Relaxed structures: amorphous SiO2/HfO2 with an oxide layer of 75% Mg and 25% Cs

Each slab has the added oxide between SiO2 below and HfO2 above. Learned potentials melted, quenched and relaxed it. DFT then relaxed only its middle, for up to 12 steps.

A slab (Cs2Hf24Mg6O103Si24), relaxed in r2SCAN:
159
Lattice="10.5 0 0 0 10.5 0 0 0 29" pbc="T T F"
O 4.413 2.258 5.431
O 3.94 5.146 5.481
O 2.058 3.404 5.619
O 4.41 7.723 5.735
O 5.436 10.142 5.822
O 2.868 0.084 5.891
O 1.858 6.798 5.89
O 9.622 7.086 5.939
Si 3.628 3.621 5.964
O 0.536 1.276 6.128
O 7.02 7.79 6.096
Si 4.308 0.776 6.179
Si 3.434 6.524 6.216
O 0.703 9.109 6.309
Si 5.616 8.594 6.386
Si 0.883 2.815 6.548
O 10.113 3.799 6.46
O 7.891 5.193 6.569
Si 0.564 7.515 6.566
Si 1.424 10.497 6.628
Si 8.194 6.815 6.69
Si 8.693 3.921 7.233
O 8.135 2.381 7.281
O 3.928 3.719 7.553
O 4.317 1.161 7.771
O 3.536 6.479 7.826
O 5.439 8.671 8.002
O 1.507 2.741 8.065
O 1.609 0.13 8.25
O 0.491 7.145 8.163
O 6.822 0.281 8.299
O 8.406 7.182 8.271
Si 4.563 2.6 8.508
Si 7.302 1.797 8.565
O 6.127 2.892 8.606
O 8.848 4.271 8.794
Si 1.221 1.483 9.052
Si 9.74 7.282 9.209
Si 6.03 9.64 9.153
O 10.164 1.475 9.334
Si 3.929 6.421 9.391
O 5.516 6.022 9.678
O 4.082 2.531 10.008
O 4.828 10.438 10.012
O 7.812 1.771 10.107
O 3.051 5.31 10.172
O 3.681 7.827 10.229
O 9.677 8.619 10.203
O 6.763 8.655 10.158
Si 9.002 4.595 10.348
O 9.747 6.041 10.319
O 2.13 1.149 10.392
Si 3.788 1.068 10.663
Si 9.322 1.767 10.658
O 7.506 4.613 10.942
O 9.672 3.299 11.139
Si 6.14 5.433 11.073
O 9.514 0.503 11.645
Si 6.618 8.289 11.719
Si 9.419 9.326 11.695
O 5.007 4.575 11.811
Si 3.387 4.993 11.762
Si 3.651 7.98 11.865
O 6.654 6.693 12.032
O 4.111 1.156 12.215
O 5.16 8.688 12.332
O 7.899 9.042 12.303
O 2.429 3.944 12.392
O 3.46 6.499 12.469
O 2.753 9.073 12.567
O 10.341 8.854 12.882
Mg 2.958 2.386 13.295
Mg 4.144 10.19 13.508
Cs 7.148 1.846 13.678
Mg 1.373 9.698 13.781
O 2.511 0.734 14.38
Mg 6.682 6.233 14.697
Mg 9.486 8.301 14.738
O 4.039 2.921 14.769
O 6.237 4.421 14.772
O 8.043 9.531 15.167
O 5.153 10.45 15.181
O 8.493 6.635 15.298
O 0.716 8.96 15.391
Si 5.14 3.731 15.701
O 5.646 7.444 15.829
O 1.569 6.189 15.941
Hf 3.677 1.241 16.036
Hf 6.509 9.276 16.213
O 5.628 2.405 16.523
O 4.377 4.854 16.666
Hf 1.642 8.021 16.835
O 2.985 9.63 16.893
O 2.632 2.817 17.07
Hf 2.341 4.984 17.224
Hf 8.659 6.275 17.224
Cs 10.027 0.906 17.5
O 10.162 4.898 17.495
O 10.116 7.703 17.46
O 6.942 5.191 17.667
Hf 5.241 6.646 17.776
O 3.186 6.731 17.826
O 6.997 10.481 17.806
O 7.232 7.823 17.873
O 4.04 1.004 18.017
Mg 5.908 1.512 18.277
O 4.969 8.53 18.637
O 1.521 8.91 18.851
Hf 3.396 9.81 18.91
O 1.798 3.944 19.141
Hf 3.198 2.53 19.165
O 5.25 3.117 19.251
Hf 10.364 4.594 19.427
Hf 10.329 8.025 19.432
Hf 6.84 9.247 19.429
O 8.61 3.526 19.451
Hf 6.787 4.348 19.499
O 2.118 0.945 19.712
O 5.489 5.957 19.722
O 8.921 6.23 19.675
O 1.072 6.309 19.657
O 8.824 9.395 19.704
O 5.354 0.224 19.876
O 3.488 2.37 21.382
O 6.988 2.37 21.382
O 10.486 2.372 21.384
O 3.486 7.621 21.387
O 6.992 7.619 21.39
O 10.487 7.623 21.392
O 3.488 5.096 21.583
O 6.991 5.094 21.582
O 10.489 5.097 21.584
O 3.49 10.344 21.579
O 6.993 10.343 21.582
O 10.489 10.345 21.581
Hf 1.739 0.959 21.867
Hf 5.242 0.957 21.866
Hf 8.74 0.959 21.869
Hf 1.739 6.211 21.875
Hf 5.24 6.208 21.873
Hf 8.739 6.21 21.876
Hf 3.488 3.62 22.968
Hf 6.989 3.62 22.968
Hf 10.488 3.623 22.97
Hf 3.49 8.873 22.971
Hf 6.991 8.873 22.973
Hf 10.489 8.875 22.974
O 1.741 2.328 23.338
O 5.239 2.329 23.336
O 8.736 2.327 23.341
O 1.745 7.579 23.346
O 5.237 7.58 23.341
O 1.738 4.769 23.398
O 5.239 4.769 23.396
O 8.739 4.768 23.398
O 8.737 7.577 23.35
O 1.739 10.021 23.394
O 5.241 10.021 23.393
O 8.742 10.019 23.397

A slab (Cs2Hf24Mg6O103Si24), relaxed in r2SCAN:
159
Lattice="10.5 0 0 0 10.5 0 0 0 29" pbc="T T F"
O 0.461 9.756 5.31
O 0.655 1.933 5.415
O 9.621 7.134 5.505
O 3.019 0.403 5.742
O 9.746 4.379 5.809
Si 1.363 0.512 5.919
Si 9.87 8.713 6.003
O 8.379 9.39 5.993
Si 10.28 2.947 6.4
O 5.738 10.232 6.422
Si 9.252 5.818 6.453
Si 4.124 10.233 6.8
O 8.962 2.128 6.938
O 7.651 5.815 6.858
O 4.944 6.432 6.936
O 3.642 8.702 6.861
Si 7.14 9.61 7.05
O 2.16 6.698 7.399
O 1.25 0.537 7.535
O 0.056 8.493 7.456
Si 3.674 7.267 7.571
O 0.745 3.134 7.715
Si 6.43 6.566 7.651
O 6.796 8.162 7.714
O 10.139 5.967 7.809
Si 0.728 7.141 8.052
O 7.773 0.113 8.164
O 4.055 0.388 8.293
Si 8.644 1.46 8.39
Si 0.999 1.764 8.572
O 10.061 1.326 9.219
O 6.143 5.999 9.172
O 3.961 7.389 9.166
O 2.246 1.911 9.528
O 7.713 2.244 9.46
Si 3.143 0.545 9.612
O 1.1 7.385 9.606
O 2.082 9.845 9.787
Si 5.045 6.667 10.187
Si 1.606 8.529 10.619
O 5.565 2.841 10.736
O 3.984 0.845 10.931
Si 7.012 2.119 10.907
O 4.167 5.581 10.992
O 5.865 7.585 11.261
O 0.3 8.877 11.499
O 6.762 0.637 11.6
O 2.863 8.273 11.619
Si 4.407 2.228 11.677
O 9.578 4.816 11.82
O 1.574 5.184 11.78
O 7.799 2.948 12.033
O 3.319 3.334 11.998
O 7.13 5.564 12.025
Si 3.156 4.945 12.068
O 0.619 2.635 12.162
O 8.413 7.973 12.24
Mg 0.576 0.763 12.347
Si 0.441 4.172 12.402
Si 7.016 7.158 12.393
Si 8.167 4.443 12.5
Si 9.78 8.693 12.784
Si 3.21 9.29 12.908
O 4.831 9.645 12.917
O 2.241 0.037 12.97
Si 5.9 0.376 13.002
O 4.995 1.753 13.122
O 9.599 10.259 13.127
O 3.347 5.5 13.559
O 6.466 7.258 13.895
Mg 4.582 6.898 14.022
O 10.491 7.877 14.012
O 8.271 4.426 14.119
O 0.407 4.585 14.064
O 3.009 8.188 14.106
O 6.862 0.328 14.296
Mg 1.524 6.445 14.26
Mg 8.861 0.664 14.632
O 9.736 2.322 14.806
Cs 2.428 2.226 15
Si 9.598 3.893 14.976
O 4.665 6.963 15.904
O 8.753 9.748 15.968
O 4.576 9.916 15.985
Mg 6.676 6.946 16.126
O 1.545 6.899 16.178
O 8.698 6.942 16.213
Hf 10.161 8.299 16.163
Hf 3.307 8.397 16.205
Cs 5.825 3.554 16.259
Hf 6.549 10.107 16.293
O 9.487 4.442 16.455
O 1.389 9.709 16.625
O 6.598 8.484 17.32
O 6.681 1.018 17.596
O 3.111 1.681 17.854
O 10.362 1.804 17.932
Hf 9.032 5.795 17.942
O 6.923 6.005 18.028
Hf 1.446 0.676 18.108
O 10.325 7.521 18.102
O 3.251 7.725 18.077
Hf 1.754 6.159 18.289
O 2.82 4.549 18.502
O 0.206 4.893 18.812
O 5.268 3.821 19.079
O 8.332 4.144 19.147
Hf 6.689 7.988 19.288
Hf 3.474 2.888 19.422
Hf 6.796 0.645 19.544
Hf 10.046 2.986 19.47
O 8.036 9.513 19.509
O 1.651 9.813 19.532
O 5.223 9.425 19.576
Hf 6.601 4.927 19.782
Mg 9.836 8.51 19.77
Hf 3.267 8.722 19.751
O 1.508 2.075 19.966
O 8.391 6.854 19.977
O 5.025 1.539 20.115
O 8.485 1.677 20.08
O 5.317 6.664 20.095
O 1.823 7.074 20.067
O 3.298 2.994 21.688
O 6.8 2.995 21.688
O 10.301 2.993 21.691
O 3.301 8.244 21.686
O 6.803 8.246 21.685
O 10.303 8.245 21.684
O 3.3 0.467 21.881
O 6.802 0.469 21.882
O 10.3 0.466 21.884
O 3.301 5.718 21.884
O 6.798 5.717 21.883
O 10.297 5.717 21.885
Hf 1.55 1.581 22.172
Hf 5.051 1.582 22.17
Hf 8.552 1.582 22.174
Hf 1.549 6.831 22.168
Hf 5.05 6.833 22.169
Hf 8.548 6.831 22.171
Hf 3.299 4.245 23.273
Hf 6.798 4.245 23.273
Hf 10.299 4.245 23.274
Hf 3.3 9.495 23.27
Hf 6.801 9.496 23.27
Hf 10.3 9.493 23.272
O 1.55 2.949 23.645
O 5.049 2.949 23.643
O 8.551 2.95 23.645
O 1.549 8.199 23.639
O 5.052 8.201 23.64
O 8.55 8.2 23.642
O 1.551 0.14 23.698
O 5.05 0.141 23.695
O 8.549 0.142 23.7
O 1.55 5.391 23.696
O 5.049 5.391 23.697
O 8.546 5.391 23.699

A slab (Cs2Hf24Mg6O103Si24), relaxed in r2SCAN:
159
Lattice="10.5 0 0 0 10.5 0 0 0 29" pbc="T T F"
O 3.448 8.718 5.329
O 0.634 7.739 5.484
O 6.03 9.548 5.459
O 8.596 8.468 5.817
O 4.009 0.845 5.925
Si 4.506 9.771 6.04
O 7.993 0.663 6.09
Si 2.166 7.961 6.055
O 9.42 3.087 6.209
Si 7.485 9.611 6.232
O 9.349 5.873 6.301
O 2.666 6.396 6.281
O 3.148 3.468 6.393
Si 9.773 7.464 6.373
O 10.472 0.589 6.475
Si 9.185 1.55 6.769
Si 3.411 1.947 6.988
Si 9.834 4.478 7.014
Si 2.521 4.906 6.989
O 0.948 4.583 7.163
O 1.863 9.152 7.169
Si 1.078 0.036 7.531
O 2.069 1.305 7.646
O 4.611 9.432 7.638
O 7.209 9.273 7.795
O 10.144 7.732 7.95
O 4.399 2.02 8.285
O 3.348 5.159 8.346
O 8.902 1.745 8.369
O 9.188 4.302 8.503
Si 5.838 8.989 8.592
O 0.243 10.16 8.87
O 5.655 7.423 8.981
Si 10.277 8.636 9.309
Si 9.124 2.962 9.403
Si 4.183 2.13 9.909
Si 3.097 5.043 9.937
O 5.804 9.892 9.924
O 9.006 8.997 10.245
O 10.432 2.584 10.267
O 3.5 3.539 10.323
O 1.541 5.253 10.331
O 0.643 7.661 10.298
O 3.188 0.984 10.531
O 8.002 3.359 10.498
O 6.71 5.64 10.512
Si 5.559 6.751 10.46
O 4.095 6.09 10.673
O 9.348 5.671 10.826
O 5.515 2.052 10.871
Si 0.395 6.205 11.009
Si 7.963 4.864 11.145
Si 6.062 9.503 11.471
O 5.865 7.903 11.573
Si 10.457 2.041 11.8
Si 9.048 9.618 11.762
O 9.825 0.552 11.865
O 7.498 9.986 12.001
Si 2.714 1.037 12.098
O 1.497 2.07 12.258
Si 5.349 1.587 12.44
O 5.178 10.457 12.434
O 0.628 6.1 12.597
O 2.305 10.105 12.643
O 7.629 4.595 12.703
O 3.819 1.975 12.933
O 9.909 3.097 12.879
O 9.491 8.559 12.86
O 6.218 2.358 13.52
O 3.781 8.019 13.485
Mg 0.928 4.391 13.563
Mg 8.227 2.765 13.749
Si 2.684 9.075 13.904
O 5.502 5.392 14.139
Si 7.106 5.219 14.165
Hf 10.224 7.216 14.203
Mg 4.363 3.665 14.276
O 8.11 6.434 14.442
O 1.325 8.298 14.367
O 2.689 4.684 14.618
Mg 3.938 6.535 14.654
Cs 6.987 8.974 14.878
O 8.204 1.358 15.069
O 0.13 5.251 15.134
O 3.05 10.1 15.114
O 7.609 4.079 15.236
Cs 0.3 0.582 15.784
Hf 6.604 2.049 15.943
O 9.584 7.681 16.049
O 4.837 3.162 16.052
O 5.513 0.45 16.188
Mg 8.976 5.624 16.273
O 3.985 7.725 16.311
Hf 1.777 4.647 16.556
Hf 4.065 9.832 16.806
O 1.477 2.893 17.342
O 3.444 5.22 17.537
O 0.519 5.726 17.655
O 1.04 8.979 17.7
O 6.774 2.615 17.803
O 5.998 5.541 17.845
O 5.569 8.844 17.906
Hf 4.956 3.72 17.986
Hf 9.879 8.027 17.975
Hf 4.549 7.005 18.078
O 8.653 6.333 18.297
O 3.062 0.117 18.358
O 8.541 9.37 18.467
O 3.746 2.704 19.101
Hf 1.934 2.152 19.266
O 3.292 7.773 19.311
Hf 1.98 9.239 19.398
Hf 6.846 9.245 19.409
Hf 10.316 5.364 19.47
Hf 7.184 5.503 19.491
O 8.708 4.163 19.631
Mg 7.267 2.322 19.66
O 0.293 7.412 19.849
O 0.937 0.47 19.935
O 6.285 0.503 19.926
O 0.915 3.799 19.917
O 5.994 3.929 19.921
O 6.168 7.308 19.904
O 7.301 2.146 21.59
O 2.051 2.156 21.589
O 2.054 5.645 21.584
O 7.303 5.648 21.587
O 2.053 9.148 21.588
O 7.304 9.142 21.589
O 4.776 2.146 21.783
O 10.024 2.151 21.78
O 4.778 5.646 21.78
O 10.027 5.648 21.777
O 4.777 9.145 21.78
O 10.029 9.151 21.782
Hf 0.642 0.401 22.073
Hf 5.892 0.395 22.073
Hf 0.644 3.9 22.07
Hf 5.893 3.897 22.072
Hf 0.644 7.397 22.068
Hf 5.896 7.395 22.073
Hf 3.308 2.147 23.171
Hf 8.558 2.148 23.173
Hf 3.308 5.645 23.168
Hf 8.561 5.646 23.17
Hf 3.309 9.144 23.17
Hf 8.559 9.146 23.172
O 2.015 0.403 23.542
O 7.264 0.396 23.543
O 2.016 3.903 23.546
O 7.267 3.9 23.543
O 2.017 7.397 23.54
O 7.268 7.397 23.546
O 4.455 0.394 23.596
O 9.706 0.399 23.598
O 4.458 3.896 23.596
O 9.708 3.898 23.596
O 4.457 7.395 23.596
O 9.709 7.396 23.593

A slab (Cs2Hf24Mg6O103Si24), relaxed in r2SCAN:
159
Lattice="10.5 0 0 0 10.5 0 0 0 29" pbc="T T F"
O 0.962 0.732 5.504
O 6.463 9.793 5.45
O 8.982 10.395 5.511
O 3.79 0.089 5.732
O 8.366 7.775 5.688
O 9.45 2.54 5.752
O 7.145 3.904 5.831
Si 7.912 9.303 6.029
Si 9.97 1.032 6.111
O 9.337 5.275 6.061
O 4.889 5.607 6.134
O 4.597 8.189 6.178
Si 5.062 9.721 6.288
Si 2.286 0.317 6.368
O 4.737 3.018 6.374
Si 8.681 3.822 6.399
Si 5.747 4.28 6.566
Si 9.066 6.73 6.743
Si 4.341 6.861 7.039
O 0.046 7.358 7.073
O 1.889 9.407 7.079
O 2.49 1.681 7.241
O 2.732 6.909 7.385
Si 3.699 2.698 7.564
Si 1.471 7.931 7.637
O 9.979 0.842 7.727
O 7.829 9.237 7.663
O 5.452 10.163 7.827
O 8.748 3.639 8.019
O 8.011 6.479 8.003
O 3.157 4.156 8.104
O 6.177 4.528 8.117
O 5.326 6.929 8.349
O 0.675 4.201 8.743
Si 6.609 5.971 8.723
Si 6.807 9.943 8.717
O 4.516 2.015 8.783
O 7.642 0.788 9.149
Si 9.285 0.9 9.193
O 1.327 8.046 9.204
Si 9.71 3.767 9.277
Si 2.109 3.899 9.373
O 2.248 2.336 9.875
O 9.67 2.295 9.954
Si 3.675 1.605 10.086
O 6.562 9.086 10.059
O 9.877 10.18 10.06
O 9.282 4.937 10.287
O 6.699 5.955 10.319
O 3.761 10.484 10.354
Cs 3.316 7.519 10.716
O 2.286 4.665 10.809
O 9.561 7.608 10.877
Si 9.774 9.16 11.284
Si 9.542 6.083 11.391
O 4.256 1.907 11.627
Si 6.808 9.169 11.665
Si 4.267 0.281 11.914
Si 6.758 6.163 11.923
O 8.337 9.547 12.048
O 0.386 5.763 12.197
Si 1.546 4.64 12.29
O 6.38 7.724 12.254
O 0.543 9.354 12.289
O 5.735 10.231 12.277
O 8.293 5.941 12.425
O 0.909 3.201 12.744
O 5.809 5.207 12.728
O 3.118 10.183 12.852
O 2.536 5.176 13.418
Si 1.621 9.872 13.403
Mg 4.344 5.49 13.769
O 1.024 0.78 13.991
Si 0.976 2.438 14.209
O 1.825 8.729 14.509
Cs 7.587 3.802 14.776
O 2.234 3.04 14.992
O 10.152 2.524 15.138
Mg 0.248 7.916 15.368
Mg 3.524 8.13 15.439
Mg 10.017 0.638 15.55
O 3.846 6.142 15.47
O 5.089 9.204 15.541
O 0.457 6.004 15.594
O 9.402 9.344 15.577
Hf 2.133 4.893 15.729
Mg 7.141 9.05 15.945
O 6.639 0.124 17.049
O 0.882 0.735 17.212
O 0.902 4.241 17.33
O 3.397 4.435 17.322
O 5.977 4.391 17.272
O 6.191 7.659 17.271
O 0.826 7.929 17.312
O 8.98 0.912 17.373
O 8.862 4.303 17.413
O 3.556 7.886 17.416
O 3.849 0.885 17.505
O 8.832 7.715 17.477
Hf 4.915 9.637 17.585
Hf 10.103 6.034 17.718
Hf 4.88 6.064 17.692
Hf 10.134 2.582 17.777
Mg 4.745 2.722 17.817
Hf 10.102 9.535 17.821
Hf 7.446 0.733 18.831
Hf 2.322 0.817 18.864
O 6.377 2.421 18.87
Hf 7.385 4.239 18.868
Hf 2.213 7.88 18.941
Hf 2.221 4.272 19.005
Hf 7.403 7.734 18.961
O 1.065 6.079 19.085
O 1.061 2.508 19.157
O 6.28 6.008 19.202
O 6.264 9.492 19.205
O 1.063 9.602 19.203
O 3.596 6.051 19.346
O 8.863 2.58 19.365
O 3.538 2.655 19.399
O 8.831 6.007 19.374
O 3.553 9.559 19.356
O 8.82 9.553 19.357
O 7.673 0.81 21.037
O 7.674 4.306 21.037
O 7.676 7.804 21.034
O 2.42 0.804 21.051
O 2.421 4.294 21.058
O 2.423 7.792 21.05
O 4.944 0.806 21.235
O 10.198 0.806 21.247
O 4.946 4.304 21.24
O 10.199 4.304 21.25
O 4.947 7.802 21.231
O 10.202 7.806 21.241
Hf 3.826 2.554 21.537
Hf 9.083 2.556 21.529
Hf 3.829 6.052 21.536
Hf 9.084 6.056 21.525
Hf 3.83 9.552 21.528
Hf 9.085 9.556 21.526
Hf 1.166 0.802 22.638
Hf 6.414 0.806 22.62
Hf 1.164 4.301 22.642
Hf 6.418 4.306 22.622
Hf 1.166 7.801 22.636
Hf 6.417 7.805 22.617
O 2.457 2.546 23.015
O 7.705 2.56 22.994
O 2.456 6.05 23.01
O 7.706 6.06 22.989
O 2.458 9.547 22.999
O 5.266 9.556 23.049
O 7.705 9.556 22.987
O 0.014 2.553 23.066
O 5.266 2.556 23.056
O 0.013 6.056 23.062
O 5.266 6.059 23.056
O 0.015 9.554 23.063

A slab (Cs2Hf24Mg6O103Si24), relaxed in r2SCAN:
159
Lattice="10.5 0 0 0 10.5 0 0 0 29" pbc="T T F"
O 3.967 4.629 5.334
O 3.258 1.998 5.57
O 1.226 3.705 5.626
O 4.621 7.228 5.667
Si 2.859 3.557 5.929
O 6.643 5.344 5.997
Si 5.016 5.669 6.081
O 6.356 9.007 6.332
O 9.648 1.973 6.398
O 9.304 4.615 6.377
O 8.404 7.239 6.435
O 3.869 9.921 6.386
Si 10.417 3.417 6.608
Si 4.815 8.59 6.601
O 8.76 9.915 6.559
Si 3.644 0.997 6.816
Si 8.084 5.656 6.762
Si 7.81 8.662 6.964
Si 8.967 0.831 7.347
O 5.014 1.647 7.405
O 2.965 3.715 7.541
O 4.716 5.544 7.659
O 7.546 1.38 7.905
O 2.458 1.23 7.958
O 0.539 3.223 8.127
O 4.599 8.04 8.131
O 2.336 6.853 8.315
O 8.011 5.58 8.391
Si 2.073 2.758 8.493
O 9.85 0.458 8.641
Si 6.07 1.26 8.552
Si 3.93 6.607 8.557
O 7.625 8.585 8.597
O 5.637 10.237 8.92
O 10.43 6.488 9.115
O 0.984 8.976 9.206
Si 1.278 7.395 9.404
Si 9.087 5.791 9.638
Si 0.48 0.024 9.682
O 5.891 2.348 9.712
Si 6.471 9.073 9.744
O 2.466 3.522 9.896
O 1.308 1.406 9.958
O 3.97 5.783 10.038
O 9.481 4.273 10.282
Mg 0.655 3.06 10.708
O 5.55 8.148 10.653
Si 3.349 4.527 10.832
O 1.922 7.336 10.84
O 7.358 10.058 10.755
O 8.709 6.551 11.04
Si 5.906 2.792 11.234
O 10.44 10.3 11.245
O 4.556 3.654 11.537
O 7.177 3.736 11.526
O 9.54 2.232 11.686
Si 8.766 3.668 11.678
O 2.109 4.612 11.953
Mg 1.153 8.605 12.021
Si 6.965 0.077 12.213
O 6.129 1.501 12.195
Mg 4.337 8.076 12.374
Si 9.284 6.336 12.598
Si 9.98 0.686 12.667
O 0.422 6.587 12.729
O 9.136 4.705 12.862
O 8.412 0.184 12.994
O 2.741 9.385 12.998
O 5.988 9.573 13.011
Si 1.782 5.721 13.173
O 3.11 6.598 13.272
O 0.278 9.708 13.473
O 8.593 7.308 13.611
O 10.448 1.673 13.877
Cs 3.725 2.617 14.323
Mg 9.007 9.075 14.279
Si 1.801 9.661 14.31
O 5.119 7.705 14.503
O 1.491 4.961 14.573
Si 5.816 9.14 14.615
O 1.927 0.473 15.243
Mg 3.356 7.129 15.211
O 1.783 8.345 15.248
O 7.3 9.291 15.229
O 4.748 10.17 15.25
O 9.767 10.031 15.836
Hf 0.22 1.523 15.896
Cs 7.18 5.659 15.898
O 9.885 3.466 16.382
Hf 1.266 4.751 16.622
O 1.71 2.698 16.775
O 3.03 5.952 16.761
Mg 0.841 8.389 16.977
Hf 4.468 0.335 17.091
Hf 8.138 9.79 17.122
O 6.525 0.602 17.244
O 4.271 2.207 17.171
O 0.306 6.432 17.269
O 6.901 8.186 17.524
O 9.587 1.153 17.668
O 6.996 3.086 17.966
O 2.607 8.299 18.045
O 2.698 0.442 18.197
Hf 8.886 3.167 18.209
O 9.769 8.815 18.207
O 2.193 4.483 18.598
Hf 2.732 2.489 18.664
O 9.197 4.973 18.785
Hf 2.882 6.425 18.827
O 5.004 10.084 19.046
Hf 6.411 1.492 19.132
Hf 9.828 6.772 19.137
O 7.753 10.116 19.247
Hf 6.413 8.498 19.35
Hf 10.014 0.24 19.487
Hf 2.93 9.542 19.607
O 0.957 1.93 19.669
O 4.499 7.493 19.723
O 8.322 2.002 19.838
O 4.557 2.213 19.776
O 1.213 6.984 19.814
O 8.041 7.4 19.86
O 1.054 9.686 20
O 2.867 0.709 21.447
O 6.364 0.711 21.446
O 9.862 0.708 21.443
O 2.866 5.959 21.446
O 6.36 5.96 21.448
O 9.865 5.958 21.443
O 2.868 3.236 21.639
O 6.361 3.237 21.64
O 9.866 3.234 21.638
O 2.867 8.485 21.639
O 6.363 8.487 21.637
O 9.865 8.486 21.638
Hf 1.117 2.12 21.926
Hf 4.614 2.119 21.93
Hf 8.114 2.12 21.927
Hf 1.115 7.371 21.924
Hf 4.615 7.369 21.928
Hf 8.114 7.371 21.927
Hf 2.867 4.705 23.029
Hf 6.364 4.705 23.031
Hf 9.866 4.706 23.026
Hf 2.867 9.955 23.03
Hf 6.365 9.956 23.03
Hf 9.866 9.958 23.027
O 4.619 0.75 23.406
O 1.111 0.751 23.4
O 8.117 0.75 23.402
O 1.112 6 23.396
O 4.615 5.998 23.404
O 8.117 5.997 23.397
O 1.118 3.558 23.453
O 4.613 3.555 23.461
O 8.114 3.556 23.453
O 1.117 8.81 23.451
O 4.616 8.807 23.457
O 8.114 8.808 23.453

A slab (Cs2Hf24Mg6O103Si24), relaxed in r2SCAN:
159
Lattice="10.5 0 0 0 10.5 0 0 0 29" pbc="T T F"
O 2.502 4.258 5.239
O 5.231 5.897 5.461
O 10.445 3.09 5.657
Si 3.899 4.96 5.889
O 7.493 2.953 6.083
O 7.966 6.501 6.118
O 4.702 3.563 6.216
Si 1.437 3.488 6.252
Si 9.06 3.06 6.598
Si 6.396 6.218 6.605
O 0.376 6.528 6.631
O 2.119 2.193 6.916
O 3.147 6.063 6.861
Si 6.14 3.351 6.965
Si 9.309 6.097 7.001
O 9.16 4.525 7.242
O 6.425 4.864 7.542
O 5.918 7.503 7.461
O 9.197 1.808 7.631
O 1.319 4.409 7.612
Si 1.668 5.991 7.552
O 5.834 2.175 8.035
O 5.696 10.062 8.2
O 3.481 0.656 8.281
O 9.209 6.753 8.449
Si 2.323 1.757 8.469
Si 6.169 8.598 8.62
Si 5.029 0.92 8.7
O 7.749 8.847 8.812
O 0.892 1.212 8.99
O 1.892 6.64 9.031
Si 9.854 1.72 9.114
O 2.946 2.922 9.425
O 9.764 3.272 9.618
Si 8.665 7.688 9.61
O 9.218 0.746 10.201
O 5.396 8.604 10.151
O 5.084 0.829 10.317
Si 0.924 6.945 10.319
O 10.225 8.127 10.257
O 0.138 5.57 10.49
O 7.66 6.944 10.581
Si 10.376 4.051 10.86
Si 2.824 3.428 10.973
Cs 6.394 4.045 10.992
O 3.3 4.997 10.997
Si 4.806 9.923 11.118
O 1.217 3.301 11.398
O 3.279 9.577 11.51
O 1.91 7.127 11.599
Mg 9.883 10.032 11.566
Mg 6.654 8.177 11.704
O 3.58 2.56 12.044
O 9.273 4.147 12.017
Si 2.95 6.019 12.242
O 8.507 8.752 12.423
O 5.753 9.885 12.405
O 1.113 0.136 12.516
O 4.302 6.638 12.848
Si 2.442 9.78 12.937
Mg 2.188 1.823 13.147
O 2.242 5.06 13.324
Si 9.124 4.763 13.499
O 8.909 6.353 13.627
O 6.58 7.316 13.551
Si 8.169 7.786 13.665
O 3.405 0.339 13.839
O 8.092 0.866 14.006
O 7.907 3.836 14.006
Mg 5.47 0.606 14.064
O 2.237 8.671 14.064
Si 5.153 6.724 14.309
O 10.434 4.567 14.367
Si 1.513 4.442 14.618
Si 7.847 2.376 14.784
O 1.663 2.806 14.764
O 6.236 2.274 14.962
O 5.32 5.313 15.024
O 8.348 8.685 14.982
O 4.56 7.885 15.223
Si 8.515 10.296 15.206
Hf 3.372 9.475 15.671
O 10.019 10.485 15.723
O 9.103 2.487 15.79
O 1.962 5.269 15.894
O 5.061 10.487 15.906
Mg 5.441 3.664 16.039
Hf 0.505 1.704 16.273
O 7.609 0.208 16.475
O 2.024 0.385 16.498
Cs 9.082 5.475 16.867
O 0.869 3.337 17.56
O 6.653 3.683 17.685
O 3.919 3.737 17.755
Hf 2.179 4.966 17.827
O 3.803 9.211 17.787
Hf 5.853 10.254 17.79
O 6.742 6.401 17.879
O 7.331 8.833 17.94
O 0.176 8.932 17.969
Hf 8.984 10.066 18.069
O 10.296 1.146 18.196
O 3.662 6.358 18.216
Mg 1.836 10.137 18.362
Hf 5.374 5.255 18.515
O 0.977 6.204 18.66
O 5.124 1.354 18.771
O 7.566 0.824 18.897
Hf 7.188 2.664 19.323
O 2.116 1.314 19.439
Hf 0.434 2.61 19.427
Hf 3.716 2.498 19.462
Hf 7.234 7.556 19.483
Hf 0.098 7.698 19.531
Hf 3.902 7.964 19.456
O 8.946 6.603 19.603
O 9.039 3.398 19.77
O 5.524 9.156 19.811
O 2.072 3.908 19.852
O 2.062 8.818 19.926
O 5.478 3.767 20.002
O 5.453 6.558 20.05
O 9.012 9.198 19.955
O 0.27 2.659 21.587
O 3.768 2.659 21.587
O 7.27 2.661 21.586
O 0.271 7.91 21.589
O 3.769 7.91 21.59
O 7.273 7.91 21.589
O 0.276 5.186 21.784
O 3.775 5.186 21.783
O 7.275 5.188 21.781
O 0.274 10.435 21.783
O 3.774 10.435 21.783
O 7.274 10.436 21.78
Hf 2.024 4.071 22.073
Hf 5.525 4.072 22.07
Hf 9.025 4.073 22.071
Hf 2.023 9.322 22.075
Hf 5.524 9.323 22.072
Hf 9.024 9.322 22.073
Hf 0.274 1.408 23.171
Hf 3.775 1.408 23.171
Hf 7.275 1.409 23.169
Hf 0.276 6.657 23.173
Hf 3.776 6.656 23.173
Hf 7.276 6.657 23.172
O 2.021 2.701 23.546
O 5.522 2.702 23.542
O 9.021 2.702 23.542
O 2.021 7.951 23.548
O 5.522 7.952 23.545
O 9.024 7.952 23.546
O 2.025 0.26 23.597
O 5.526 0.261 23.596
O 9.024 0.261 23.596
O 2.027 5.509 23.598
O 5.527 5.511 23.597
O 9.025 5.511 23.596
